Relaxed point defects in InGaS2 (P21/m)

Each is one defect in a periodic cell, named by the atoms that it adds and removes. Nearby atoms may have rearranged, and its site needn't be the most stable one. Unless it was free, the lattice is the bulk crystal's, which may come from another functional.

One S vacancy (Ga12In12S23, charge -2), loosely relaxed in r2SCAN+rVV10:
47
Lattice="6.4654 -7.4111 0.0021 2.1504 7.4111 -7.9822 4.315 7.4111 7.9843" pbc="T T T"
In 3.747 4.611 -6.836
Ga 6.951 2.771 -6.579
S 7.985 0.893 -5.613
S 4.882 2.761 -5.558
S 4.837 6.47 -5.51
S 10.256 4.401 -2.458
S 7.132 -4.555 -2.389
S 7.14 -0.809 -2.357
S 3.744 1.018 -2.41
S 6.955 2.88 -2.418
S 3.749 4.82 -2.413
S 7.262 6.437 -2.438
S 7.1 10.206 -2.39
Ga 8.157 8.366 -1.483
Ga 8.157 -2.656 -1.395
Ga 1.658 0.961 -1.438
Ga 8.318 1.168 -1.443
Ga 8.188 4.576 -1.434
In 11.319 6.334 -1.251
In 4.987 6.803 -1.3
In 4.5 9.554 -1.339
In 4.932 -0.812 -1.137
In 4.83 2.926 -1.111
In 8.045 8.309 1.137
In 8.096 -2.726 1.223
In 1.615 0.926 1.173
In 7.935 0.927 1.212
In 8.104 4.544 1.199
Ga 4.817 6.434 1.343
Ga 4.699 10.077 1.267
Ga 11.26 6.432 1.369
Ga 4.796 -0.879 1.495
Ga 4.813 2.765 1.524
S 5.806 11.964 2.303
S 5.829 -2.787 2.407
S 9.211 6.469 2.426
S 5.853 8.306 2.393
S 9.23 -0.919 2.497
S 9.195 2.745 2.544
S 2.691 2.773 2.485
S 5.872 4.61 2.46
S 5.732 0.923 2.62
S 8.119 0.891 5.525
S 8.117 4.702 5.572
S 4.969 6.499 5.564
Ga 6.001 4.612 6.521
In 9.196 2.781 6.773

One S vacancy (Ga12In12S23, charge -1, atomic moments summing to 0.6 μB), relaxed in r2SCAN+rVV10:
47
Lattice="6.4654 -7.4111 0.0021 2.1504 7.4111 -7.9822 4.315 7.4111 7.9843" pbc="T T T"
In 3.767 4.616 -6.818
Ga 6.966 2.773 -6.581
S 8.01 0.906 -5.612
S 4.905 2.773 -5.537
S 4.881 6.48 -5.53
S 3.734 0.994 -2.457
S 7.111 -4.577 -2.41
S 7.145 -0.833 -2.369
S 7.037 2.811 -2.408
S 10.202 4.436 -2.446
S 3.752 4.8 -2.421
S 7.146 6.467 -2.414
S 7.045 10.175 -2.373
Ga 1.654 0.948 -1.454
Ga 8.145 -2.704 -1.411
Ga 8.275 1.059 -1.389
Ga 8.133 4.606 -1.425
Ga 8.135 8.345 -1.45
In 4.861 6.795 -1.258
In 4.593 9.686 -1.304
In 4.889 -0.856 -1.189
In 4.842 2.877 -1.164
In 11.297 6.359 -1.232
In 8.109 -2.751 1.208
In 1.632 0.923 1.156
In 8.107 4.595 1.204
In 8.076 8.321 1.173
In 8.043 0.942 1.261
Ga 4.759 10.129 1.322
Ga 4.818 -0.91 1.441
Ga 11.276 6.449 1.387
Ga 4.82 6.481 1.384
Ga 4.818 2.775 1.467
S 5.837 11.996 2.344
S 5.853 -2.787 2.398
S 5.862 4.627 2.425
S 5.865 8.328 2.416
S 9.231 -0.932 2.503
S 5.794 0.923 2.505
S 2.725 2.765 2.47
S 9.219 2.784 2.538
S 9.229 6.479 2.455
S 8.072 0.887 5.519
S 8.057 4.663 5.543
S 4.935 6.49 5.558
Ga 5.955 4.617 6.537
In 9.175 2.772 6.768

One Ga vacancy (Ga11In12S24, charge -3), relaxed in r2SCAN+rVV10:
47
Lattice="6.4654 -7.4111 0.0021 2.1504 7.4111 -7.9822 4.315 7.4111 7.9843" pbc="T T T"
In 3.761 4.633 -6.746
Ga 6.997 2.811 -6.507
S 8.017 0.945 -5.519
S 4.901 2.755 -5.522
S 4.879 6.466 -5.47
S 7.085 6.562 -2.467
S 7.065 -4.742 -2.399
S 7.028 -1.07 -2.397
S 3.748 0.918 -2.364
S 7.028 2.932 -2.427
S 3.683 4.603 -2.413
S 10.191 4.654 -2.427
S 7.087 10.213 -2.422
S 3.573 8.343 -2.091
Ga 8.047 4.676 -1.457
Ga 8.111 8.356 -1.456
Ga 8.051 -2.82 -1.433
Ga 1.683 0.902 -1.358
In 4.866 6.474 -1.183
In 4.854 10.187 -1.152
In 4.942 -0.928 -1.104
In 4.93 2.817 -1.117
In 11.296 6.464 -1.127
In 7.928 0.936 -0.101
In 8.133 -2.753 1.177
In 8.104 4.574 1.17
In 8.086 8.307 1.169
In 1.658 0.95 1.264
Ga 4.84 6.412 1.417
Ga 4.816 10.207 1.446
Ga 4.856 -0.842 1.52
Ga 4.857 2.705 1.524
Ga 11.298 6.491 1.499
S 9.192 -0.78 2.167
S 9.191 2.65 2.234
S 5.885 -2.766 2.438
S 5.885 8.318 2.396
S 5.813 0.924 2.55
S 2.735 2.807 2.528
S 5.899 4.602 2.472
S 9.214 6.479 2.476
S 5.87 12.062 2.487
S 8.066 0.924 5.561
S 8.025 4.633 5.605
S 4.932 6.469 5.646
Ga 5.96 4.603 6.605
In 9.18 2.777 6.835

One Ga vacancy (Ga11In12S24, charge -2, atomic moments summing to 0.7 μB), relaxed in r2SCAN+rVV10:
47
Lattice="6.4654 -7.4111 0.0021 2.1504 7.4111 -7.9822 4.315 7.4111 7.9843" pbc="T T T"
In 3.759 4.644 -6.739
Ga 6.985 2.796 -6.514
S 8.008 0.945 -5.506
S 4.895 2.76 -5.517
S 4.865 6.481 -5.43
S 3.674 4.625 -2.463
S 7.102 6.551 -2.532
S 7.048 -4.709 -2.423
S 3.725 0.927 -2.372
S 10.185 4.655 -2.436
S 7.126 10.197 -2.45
S 7.094 -0.941 -2.091
S 7.091 2.805 -2.102
S 3.571 8.346 -2.037
Ga 8.123 8.332 -1.455
Ga 8.078 -2.864 -1.391
Ga 1.658 0.927 -1.364
Ga 8.073 4.734 -1.419
In 4.914 6.453 -1.221
In 4.911 10.214 -1.19
In 4.824 -0.963 -1.098
In 4.811 2.849 -1.097
In 11.285 6.465 -1.119
In 8.104 0.926 -0.075
In 8.124 -2.856 1.213
In 8.081 4.684 1.188
In 8.082 8.304 1.185
In 1.648 0.958 1.273
Ga 4.856 6.418 1.374
Ga 4.846 10.224 1.396
Ga 4.8 -0.891 1.504
Ga 4.808 2.731 1.515
Ga 11.283 6.498 1.508
S 9.144 -0.754 1.998
S 9.137 2.609 2.014
S 5.967 0.911 2.271
S 5.863 -2.783 2.449
S 5.854 8.324 2.383
S 5.864 4.616 2.472
S 9.224 6.5 2.545
S 5.846 12.059 2.495
S 2.752 2.766 2.622
S 8.068 0.912 5.543
S 8.028 4.611 5.544
S 4.923 6.475 5.655
Ga 5.974 4.605 6.592
In 9.164 2.77 6.826

One In vacancy (Ga12In11S24, charge -1), relaxed in r2SCAN+rVV10:
47
Lattice="6.4654 -7.4111 0.0021 2.1504 7.4111 -7.9822 4.315 7.4111 7.9843" pbc="T T T"
In 3.821 4.797 -6.77
Ga 7.03 2.713 -6.436
S 4.829 6.684 -5.678
S 8.092 0.953 -5.541
S 4.879 2.843 -5.538
S 3.873 0.921 -2.62
S 7.016 -4.551 -2.469
S 7.081 -0.926 -2.409
S 7.065 2.783 -2.392
S 10.195 4.642 -2.376
S 3.732 4.654 -2.422
S 7.063 6.481 -2.37
S 3.735 8.342 -2.431
S 7.065 10.171 -2.375
Ga 8.134 -2.751 -1.368
Ga 8.108 0.925 -1.432
Ga 8.102 4.615 -1.395
Ga 8.085 8.328 -1.384
In 4.833 -0.95 -1.143
In 4.811 2.777 -1.126
In 4.842 6.507 -1.136
In 11.302 6.522 -1.08
In 4.849 10.176 -1.141
In 8.095 -2.948 1.243
In 8.07 0.894 1.178
In 8.075 4.624 1.208
In 8.142 8.367 1.244
Ga 4.727 -0.917 1.483
Ga 4.696 2.716 1.497
Ga 4.782 6.422 1.495
Ga 11.366 6.609 1.539
Ga 4.815 10.256 1.488
S 5.854 -2.769 2.415
S 5.872 0.914 2.416
S 2.684 2.636 2.401
S 5.855 4.599 2.422
S 5.879 12.074 2.43
S 9.179 -0.956 2.461
S 9.205 2.76 2.474
S 9.214 6.47 2.464
S 5.849 8.333 2.538
Ga 5.963 8.333 5.101
S 8.05 4.601 5.53
S 4.862 6.392 5.502
S 8.008 0.92 5.575
Ga 6.005 4.608 6.597
In 9.141 2.751 6.9

One interstitial S atom (Ga12In12S25, charge -2), relaxed in r2SCAN+rVV10:
49
Lattice="6.4654 -7.4111 0.0021 2.1504 7.4111 -7.9822 4.315 7.4111 7.9843" pbc="T T T"
In 3.722 4.646 -6.818
Ga 6.906 2.802 -6.502
S 4.791 2.753 -5.594
S 4.813 6.504 -5.517
S 8.084 1.146 -5.387
S 6.807 2.564 -2.721
S 10.076 4.578 -2.653
S 6.869 6.626 -2.656
S 6.979 -4.643 -2.355
S 3.583 0.921 -2.395
S 3.64 4.627 -2.363
S 3.628 8.294 -2.365
S 6.992 -0.98 -2.324
S 6.932 10.169 -2.307
Ga 7.859 4.565 -2.079
Ga 7.982 0.978 -1.463
Ga 1.511 0.876 -1.393
Ga 7.961 8.258 -1.399
Ga 8.047 -2.817 -1.329
In 4.729 -0.927 -1.167
In 4.802 2.796 -1.059
In 4.646 10.202 -1.091
In 4.847 6.429 -1.021
In 11.055 6.361 -0.996
S 7.04 4.493 -0.009
In 9.258 4.721 0.995
In 1.557 0.971 1.202
In 7.975 1.162 1.156
In 8.022 8.143 1.24
In 8.027 -2.754 1.281
Ga 4.737 -0.839 1.446
Ga 4.697 2.895 1.573
Ga 4.732 6.403 1.615
Ga 11.406 6.694 1.604
Ga 4.866 10.051 1.553
S 5.742 -2.712 2.423
S 9.022 -0.796 2.43
S 5.776 0.988 2.434
S 5.863 12.037 2.429
S 9.271 2.721 2.619
S 2.6 2.773 2.553
S 5.881 8.214 2.577
S 5.556 4.63 2.732
S 9.347 6.629 2.706
S 7.919 0.869 5.63
S 7.945 4.601 5.556
S 4.724 6.446 5.663
Ga 5.855 4.622 6.556
In 9.061 2.739 6.85

One interstitial S atom (Ga12In12S25, charge -1, atomic moments summing to 0.6 μB), relaxed in r2SCAN+rVV10:
49
Lattice="6.4654 -7.4111 0.0021 2.1504 7.4111 -7.9822 4.315 7.4111 7.9843" pbc="T T T"
In 3.725 4.646 -6.802
Ga 6.901 2.772 -6.546
S 8.018 0.978 -5.552
S 4.801 2.741 -5.6
S 4.817 6.491 -5.5
S 6.858 2.601 -2.716
S 6.869 6.638 -2.687
S 10.119 4.618 -2.503
S 7 -4.617 -2.367
S 3.624 0.939 -2.428
S 3.664 4.641 -2.385
S 3.632 8.33 -2.387
S 7 -0.957 -2.326
S 6.93 10.186 -2.295
Ga 7.877 4.612 -2.085
Ga 7.995 0.991 -1.462
Ga 1.566 0.926 -1.407
Ga 7.976 8.264 -1.443
Ga 8.071 -2.793 -1.35
In 4.738 -0.908 -1.16
In 4.811 2.798 -1.082
In 4.827 6.46 -1.052
In 11.14 6.471 -1.09
In 4.666 10.179 -1.059
S 7.051 4.575 -0.026
In 1.602 0.959 1.191
In 7.984 1.066 1.172
In 8.014 8.179 1.189
In 8.031 -2.784 1.259
In 8.939 4.629 1.411
Ga 4.738 -0.874 1.459
Ga 11.278 6.519 1.54
Ga 4.72 2.88 1.567
Ga 4.733 6.4 1.591
Ga 4.819 10.096 1.578
S 5.753 -2.763 2.419
S 5.785 0.963 2.435
S 9.036 -0.854 2.456
S 5.871 8.252 2.517
S 5.851 12.033 2.475
S 2.612 2.767 2.559
S 5.596 4.631 2.715
S 9.265 2.582 2.75
S 9.294 6.674 2.756
S 7.929 4.639 5.546
S 7.924 0.919 5.572
S 4.773 6.5 5.637
Ga 5.849 4.648 6.564
In 9.067 2.787 6.811

One interstitial Ga atom (Ga13In12S24, charge +3), relaxed in r2SCAN+rVV10:
49
Lattice="6.4654 -7.4111 0.0021 2.1504 7.4111 -7.9822 4.315 7.4111 7.9843" pbc="T T T"
In 3.818 4.608 -6.753
Ga 6.99 2.663 -6.565
S 8.041 0.903 -5.488
S 4.972 2.778 -5.478
S 4.932 6.524 -5.518
S 3.81 4.637 -2.661
S 7.013 -4.71 -2.574
S 7.021 -0.831 -2.566
S 3.703 0.928 -2.477
S 3.714 8.367 -2.452
S 7.053 2.803 -2.376
S 7.069 6.47 -2.355
S 7.067 10.158 -2.379
S 10.16 4.613 -2.184
Ga 8.105 -2.776 -1.985
Ga 1.626 0.916 -1.507
Ga 8.102 0.924 -1.454
Ga 8.123 8.32 -1.357
Ga 7.942 4.627 -1.27
In 4.842 -0.935 -1.234
In 4.768 2.795 -1.226
In 4.78 6.458 -1.221
In 11.387 6.605 -1.035
In 4.94 10.037 -1.042
In 8.122 -2.759 0.603
In 1.545 0.853 1.132
In 7.996 0.991 1.178
In 8.129 4.618 1.337
In 8.116 8.319 1.266
Ga 4.808 -0.787 1.395
Ga 4.855 2.866 1.424
Ga 4.879 6.442 1.435
Ga 11.293 6.435 1.578
Ga 4.824 10.139 1.563
S 6.039 -2.759 2.264
S 2.622 2.913 2.337
S 9.092 -1.058 2.367
S 5.81 1.005 2.466
S 9.201 2.704 2.545
S 5.844 4.638 2.502
S 5.854 8.263 2.487
S 5.893 11.992 2.492
S 9.225 6.469 2.572
Ga 8.015 -2.788 3.555
S 8.009 4.62 5.539
S 8.025 0.877 5.556
S 4.885 6.441 5.579
Ga 5.945 4.607 6.598
In 9.158 2.781 6.76

One interstitial In atom (Ga12In13S24, charge +3), relaxed in r2SCAN+rVV10:
49
Lattice="6.4654 -7.4111 0.0021 2.1504 7.4111 -7.9822 4.315 7.4111 7.9843" pbc="T T T"
In 3.795 4.625 -6.777
Ga 6.95 2.694 -6.5
S 4.956 6.504 -5.561
S 8.062 0.942 -5.487
S 4.944 2.831 -5.417
S 7.076 -0.912 -2.551
S 3.755 4.637 -2.558
S 3.764 8.359 -2.571
S 7.028 -4.662 -2.51
S 3.672 0.981 -2.532
S 7.072 2.863 -2.462
S 7.086 10.139 -2.383
S 10.143 4.697 -2.323
S 7.142 6.494 -2.224
Ga 8.106 -2.798 -1.642
Ga 8.118 0.956 -1.635
Ga 1.62 0.935 -1.456
In 4.813 -0.917 -1.406
In 4.836 2.778 -1.233
Ga 8.081 4.552 -1.223
In 4.697 6.487 -1.211
Ga 8.099 8.413 -1.197
In 4.878 10.107 -1.155
In 11.395 6.479 -0.976
In 8.123 -2.877 0.951
In 8.136 1.029 0.957
Ga 4.742 -0.918 1.189
In 1.636 0.931 1.17
Ga 4.768 2.865 1.416
In 8.099 4.613 1.377
In 8.121 8.353 1.399
Ga 4.883 6.494 1.471
Ga 4.797 10.194 1.494
Ga 11.319 6.465 1.62
S 5.905 0.858 2.246
S 5.913 -2.685 2.254
S 9.086 -0.931 2.281
S 9.193 2.683 2.522
S 2.724 2.824 2.453
S 5.813 4.646 2.492
S 5.825 8.326 2.481
S 5.892 11.989 2.486
S 9.232 6.464 2.601
In 7.001 -0.911 3.964
S 7.989 4.572 5.457
S 4.878 6.464 5.595
S 7.999 0.861 5.672
Ga 5.952 4.617 6.567
In 9.211 2.872 6.812

One interstitial In atom (Ga12In13S24, charge +1), relaxed in r2SCAN+rVV10:
49
Lattice="6.4654 -7.4111 0.0021 2.1504 7.4111 -7.9822 4.315 7.4111 7.9843" pbc="T T T"
In 3.796 4.562 -6.601
Ga 6.968 2.729 -6.478
S 8.003 0.876 -5.501
S 4.915 2.677 -5.41
S 4.926 6.453 -5.417
S 10.14 4.707 -2.66
S 3.636 4.596 -2.558
S 3.625 8.403 -2.59
S 7.012 2.784 -2.467
S 7.044 6.528 -2.515
S 7.047 -4.673 -2.355
S 7.011 -0.948 -2.398
S 3.629 0.881 -2.385
S 7.056 10.243 -2.422
Ga 8.096 4.655 -1.593
Ga 8.061 0.938 -1.472
Ga 8.109 8.36 -1.535
Ga 8.084 -2.789 -1.417
In 4.762 6.517 -1.425
In 4.749 10.27 -1.339
Ga 1.62 0.999 -1.204
In 4.799 2.81 -1.235
In 4.836 -0.938 -1.096
In 11.04 6.479 -1.137
In 8.179 4.629 1.012
In 8.089 0.952 1.146
Ga 4.738 6.517 1.15
In 8.177 8.357 1.081
In 8.124 -2.796 1.206
Ga 4.767 2.667 1.345
Ga 4.738 10.313 1.271
In 1.663 0.945 1.378
Ga 4.828 -0.954 1.5
Ga 11.283 6.481 1.465
S 5.845 4.625 2.083
S 5.822 8.397 2.114
S 5.882 -2.82 2.428
S 9.271 -0.892 2.397
S 5.875 0.92 2.407
S 9.194 2.819 2.413
S 9.209 6.465 2.449
S 5.805 12.031 2.426
S 2.811 2.821 2.549
In 6.697 6.447 3.94
S 8.033 0.952 5.43
S 7.985 4.584 5.671
S 4.834 6.462 6.015
Ga 5.934 4.52 6.787
In 9.151 2.678 6.873

One interstitial In atom (Ga12In13S24, charge +2, atomic moments summing to 0.7 μB), relaxed in r2SCAN+rVV10:
49
Lattice="6.4654 -7.4111 0.0021 2.1504 7.4111 -7.9822 4.315 7.4111 7.9843" pbc="T T T"
In 3.806 4.621 -6.773
Ga 6.952 2.702 -6.538
S 4.957 6.508 -5.563
S 8.052 0.939 -5.512
S 4.952 2.821 -5.424
S 3.726 4.662 -2.6
S 3.752 8.364 -2.556
S 7.025 -4.65 -2.485
S 7.066 -0.896 -2.527
S 3.663 0.979 -2.542
S 7.071 2.853 -2.45
S 7.077 10.141 -2.367
S 10.159 4.641 -2.294
S 7.087 6.484 -2.164
Ga 8.105 -2.781 -1.619
Ga 8.119 0.961 -1.59
Ga 1.618 0.935 -1.456
In 4.804 -0.907 -1.387
In 4.807 2.813 -1.27
Ga 8.083 4.549 -1.221
In 4.686 6.482 -1.201
Ga 8.093 8.402 -1.198
In 4.873 10.092 -1.12
In 11.373 6.473 -1.002
In 8.148 -2.841 0.975
In 8.157 1.002 1.003
Ga 4.755 -0.907 1.201
In 1.635 0.937 1.168
Ga 4.766 2.877 1.359
In 8.108 4.598 1.37
Ga 4.895 6.497 1.432
In 8.128 8.347 1.39
Ga 4.828 10.167 1.509
Ga 11.318 6.464 1.588
S 5.898 -2.72 2.221
S 5.876 0.923 2.207
S 9.182 -0.934 2.3
S 2.732 2.822 2.437
S 9.218 2.687 2.535
S 5.817 4.641 2.46
S 5.851 8.304 2.496
S 5.9 11.996 2.477
S 9.241 6.456 2.592
In 6.972 -0.92 3.956
S 7.985 4.585 5.463
S 4.878 6.463 5.597
S 7.998 0.879 5.68
Ga 5.95 4.616 6.57
In 9.184 2.854 6.815

S in place of one Ga atom (Ga11In12S25, charge +3), loosely relaxed in r2SCAN+rVV10:
48
Lattice="6.4654 -7.4111 0.0021 2.1504 7.4111 -7.9822 4.315 7.4111 7.9843" pbc="T T T"
In 3.801 4.629 -6.869
Ga 6.97 2.761 -6.592
S 8.016 0.908 -5.656
S 4.915 2.787 -5.564
S 4.887 6.489 -5.582
S 3.716 0.939 -2.565
S 3.511 8.311 -2.598
S 7.094 -4.553 -2.486
S 7.165 -0.739 -2.52
S 7.166 2.546 -2.522
S 3.787 4.602 -2.508
S 10.155 4.622 -2.543
S 7.004 10.17 -2.485
S 7.022 6.453 -2.439
S 8.131 0.905 -1.626
Ga 1.637 0.94 -1.516
Ga 8.207 -2.804 -1.442
Ga 8.167 4.662 -1.424
Ga 8.015 8.349 -1.444
In 4.749 -0.874 -1.197
In 4.802 2.694 -1.181
In 4.816 6.429 -1.155
In 11.369 6.434 -1.242
In 4.802 10.227 -1.2
In 1.626 0.91 1.093
In 8.052 -2.742 1.167
In 8.073 4.593 1.176
In 8.12 8.344 1.171
Ga 4.819 -0.977 1.429
Ga 4.825 2.817 1.431
Ga 11.299 6.464 1.365
Ga 4.849 10.15 1.428
Ga 4.835 6.558 1.462
S 5.887 12.029 2.332
S 5.865 -2.798 2.405
S 2.724 2.778 2.368
S 5.87 4.654 2.375
S 9.23 6.467 2.382
S 5.892 8.354 2.433
S 5.672 0.92 2.516
S 9.31 -1.107 2.602
S 9.325 2.95 2.587
In 8.068 0.931 2.95
S 8.055 4.665 5.448
S 8.009 0.941 5.533
S 4.931 6.495 5.466
Ga 5.956 4.635 6.478
In 9.204 2.872 6.766

S in place of one Ga atom (Ga11In12S25, charge +1), loosely relaxed in r2SCAN+rVV10:
48
Lattice="6.4654 -7.4111 0.0021 2.1504 7.4111 -7.9822 4.315 7.4111 7.9843" pbc="T T T"
In 3.815 4.614 -6.782
Ga 6.988 2.77 -6.53
S 8.05 0.927 -5.546
S 4.934 2.788 -5.469
S 4.931 6.452 -5.466
S 3.698 4.602 -2.505
S 10.163 4.724 -2.482
S 6.997 6.675 -2.464
S 7.082 -4.772 -2.425
S 3.798 0.909 -2.45
S 3.402 8.328 -2.414
S 7.018 10.218 -2.426
S 7.103 -1.255 -2.296
S 7.1 3.115 -2.308
S 7.939 0.854 -1.601
Ga 8.171 -3.044 -1.351
Ga 1.708 0.86 -1.415
Ga 8.115 4.922 -1.401
Ga 8.1 8.423 -1.406
In 4.8 -1.015 -1.188
In 4.856 2.816 -1.192
In 4.801 6.438 -1.212
In 11.321 6.538 -1.175
In 4.78 10.279 -1.217
In 8.097 0.91 1.143
In 8.111 -2.921 1.246
In 1.681 0.893 1.217
In 8.104 4.786 1.195
In 8.14 8.363 1.223
Ga 4.809 -1.006 1.419
Ga 4.801 2.82 1.416
Ga 4.862 6.501 1.404
Ga 4.864 10.18 1.397
Ga 11.311 6.5 1.452
S 9.211 -0.927 2.343
S 5.894 0.911 2.265
S 9.193 2.787 2.299
S 5.89 -2.799 2.446
S 5.869 4.661 2.407
S 5.863 8.342 2.407
S 5.869 12.018 2.394
S 9.271 6.532 2.546
S 2.806 2.714 2.576
S 8.005 0.94 5.509
S 8.016 4.577 5.486
S 4.942 6.47 5.578
Ga 5.959 4.622 6.554
In 9.161 2.75 6.804

S in place of one Ga atom (Ga11In12S25, charge +2, atomic moments summing to 0.6 μB), loosely relaxed in r2SCAN+rVV10:
48
Lattice="6.4654 -7.4111 0.0021 2.1504 7.4111 -7.9822 4.315 7.4111 7.9843" pbc="T T T"
In 3.809 4.619 -6.845
Ga 6.984 2.766 -6.557
S 8.042 0.913 -5.619
S 4.925 6.459 -5.565
S 4.922 2.787 -5.534
S 3.491 8.324 -2.624
S 7.099 -4.66 -2.456
S 7.11 -1.047 -2.54
S 3.76 0.923 -2.527
S 7.112 2.883 -2.534
S 3.75 4.609 -2.507
S 10.16 4.662 -2.513
S 6.989 10.196 -2.455
S 6.99 6.526 -2.426
S 8.082 0.916 -1.755
Ga 8.163 -2.849 -1.452
Ga 1.685 0.899 -1.472
Ga 8.117 4.708 -1.443
Ga 7.998 8.374 -1.435
In 4.851 -0.927 -1.241
In 4.874 2.749 -1.228
In 11.377 6.443 -1.215
In 4.753 6.467 -1.184
In 4.748 10.205 -1.219
In 1.666 0.9 1.134
In 8.063 -2.775 1.154
In 8.079 4.638 1.153
In 8.135 8.353 1.179
Ga 4.838 -0.976 1.383
Ga 4.838 2.824 1.383
Ga 11.302 6.485 1.399
Ga 4.823 6.552 1.437
Ga 4.831 10.14 1.406
S 5.876 12.014 2.321
S 5.873 -2.784 2.408
S 2.761 2.779 2.391
S 5.87 4.664 2.364
S 9.233 6.484 2.415
S 5.888 8.349 2.413
S 5.683 0.926 2.491
S 9.306 -1.111 2.596
S 9.312 2.962 2.572
In 8.068 0.931 2.938
S 7.996 0.934 5.538
S 8.042 4.621 5.469
S 4.953 6.477 5.506
Ga 5.965 4.62 6.513
In 9.211 2.839 6.787

S in place of one In atom (Ga12In11S25, charge +3), loosely relaxed in r2SCAN+rVV10:
48
Lattice="6.4654 -7.4111 0.0021 2.1504 7.4111 -7.9822 4.315 7.4111 7.9843" pbc="T T T"
In 3.748 4.624 -6.864
Ga 7.037 2.914 -6.619
S 8.29 0.968 -5.5
S 5.006 2.86 -5.524
S 4.705 6.749 -5.473
S 3.884 0.955 -2.703
S 7.043 -4.534 -2.549
S 3.753 4.698 -2.467
S 7.061 -0.897 -2.357
S 3.707 8.345 -2.361
S 7.044 10.169 -2.356
S 7.072 2.781 -2.303
S 10.18 4.61 -2.349
S 7.053 6.475 -2.33
Ga 8.153 -2.765 -1.496
Ga 8.077 8.327 -1.374
In 4.763 -0.913 -1.269
Ga 8.105 0.928 -1.324
Ga 8.102 4.64 -1.324
In 4.771 2.798 -1.231
In 11.326 6.514 -1.199
In 4.846 6.517 -1.089
In 4.838 10.172 -1.082
In 7.986 -2.739 1.128
In 8.117 0.905 1.296
In 8.117 4.612 1.302
In 8.199 8.333 1.256
Ga 4.811 -0.795 1.352
Ga 4.835 2.705 1.389
Ga 11.395 6.4 1.413
Ga 4.767 6.377 1.527
Ga 4.796 10.203 1.542
S 1.616 0.959 1.575
S 5.777 -2.644 2.426
S 5.811 0.931 2.486
S 2.533 2.576 2.516
S 5.791 4.522 2.485
S 9.369 6.508 2.52
S 5.878 8.285 2.54
S 5.94 12.022 2.492
S 9.166 -1.049 2.556
S 9.219 2.75 2.602
Ga 5.969 8.326 5.008
S 4.878 6.38 5.446
S 7.991 0.908 5.545
S 8.06 4.6 5.478
Ga 6.007 4.615 6.481
In 9.189 2.724 6.735

S in place of one In atom (Ga12In11S25, charge +1), loosely relaxed in r2SCAN+rVV10:
48
Lattice="6.4654 -7.4111 0.0021 2.1504 7.4111 -7.9822 4.315 7.4111 7.9843" pbc="T T T"
In 3.651 4.725 -6.869
Ga 6.999 2.716 -6.419
S 4.85 6.741 -5.684
S 4.837 2.952 -5.542
S 7.933 0.974 -5.365
S 3.882 0.936 -2.65
S 6.993 -4.548 -2.494
S 7.067 -0.923 -2.396
S 7.079 2.782 -2.372
S 3.744 4.676 -2.428
S 3.736 8.347 -2.384
S 7.032 10.181 -2.376
S 10.195 4.642 -2.336
S 7.052 6.481 -2.334
Ga 8.125 -2.777 -1.467
Ga 8.106 0.919 -1.405
Ga 8.099 4.62 -1.356
Ga 8.073 8.347 -1.368
In 4.808 -0.938 -1.2
In 4.824 2.784 -1.191
In 4.847 6.514 -1.091
In 11.286 6.543 -1.052
In 4.839 10.188 -1.087
S 2.356 0.921 1.011
In 7.978 -2.873 1.145
In 8.123 0.875 1.22
In 8.084 4.628 1.254
In 8.129 8.384 1.27
Ga 4.89 -0.935 1.424
Ga 4.896 2.733 1.429
Ga 4.788 6.391 1.531
Ga 4.779 10.262 1.541
Ga 11.319 6.626 1.584
S 2.707 2.504 2.309
S 5.843 -2.776 2.488
S 9.161 -1.079 2.485
S 5.884 0.898 2.456
S 9.18 2.746 2.54
S 5.846 4.574 2.504
S 9.179 6.492 2.511
S 5.852 12.094 2.491
S 5.828 8.327 2.559
Ga 5.961 8.343 5.061
S 8.037 4.595 5.545
S 4.821 6.423 5.471
S 7.99 0.928 5.587
Ga 5.957 4.652 6.494
In 9.137 2.734 6.909

S in place of one In atom (Ga12In11S25, charge +2, atomic moments summing to 0.7 μB), loosely relaxed in r2SCAN+rVV10:
48
Lattice="6.4654 -7.4111 0.0021 2.1504 7.4111 -7.9822 4.315 7.4111 7.9843" pbc="T T T"
In 3.664 4.725 -6.858
Ga 6.943 2.793 -6.422
S 4.864 6.744 -5.666
S 7.953 0.975 -5.512
S 4.824 2.939 -5.511
S 3.882 0.943 -2.668
S 7 -4.542 -2.48
S 3.758 4.679 -2.454
S 7.083 -0.899 -2.415
S 7.104 2.77 -2.394
S 3.75 8.344 -2.397
S 7.04 10.177 -2.369
S 10.202 4.634 -2.314
S 7.065 6.484 -2.339
Ga 8.146 -2.758 -1.49
Ga 8.132 0.925 -1.393
Ga 8.094 4.617 -1.361
Ga 8.057 8.344 -1.353
In 4.819 -0.913 -1.217
In 4.837 2.79 -1.217
In 4.853 6.509 -1.097
In 11.302 6.518 -1.066
In 4.847 10.166 -1.078
In 7.997 -2.848 1.129
S 2.272 0.917 1.057
In 8.131 0.871 1.231
In 8.061 4.592 1.256
In 8.09 8.382 1.284
Ga 4.906 -0.904 1.408
Ga 4.907 2.733 1.406
Ga 4.777 6.383 1.531
Ga 11.267 6.552 1.601
Ga 4.765 10.239 1.552
S 2.713 2.509 2.303
S 5.846 -2.757 2.477
S 9.159 -1.077 2.506
S 5.888 0.911 2.457
S 5.831 4.564 2.509
S 9.159 6.48 2.516
S 5.852 12.08 2.496
S 9.177 2.74 2.564
S 5.811 8.319 2.581
Ga 5.958 8.342 5.07
S 8.044 4.608 5.542
S 4.83 6.415 5.5
S 8.006 0.927 5.654
Ga 5.968 4.637 6.506
In 9.151 2.769 6.887
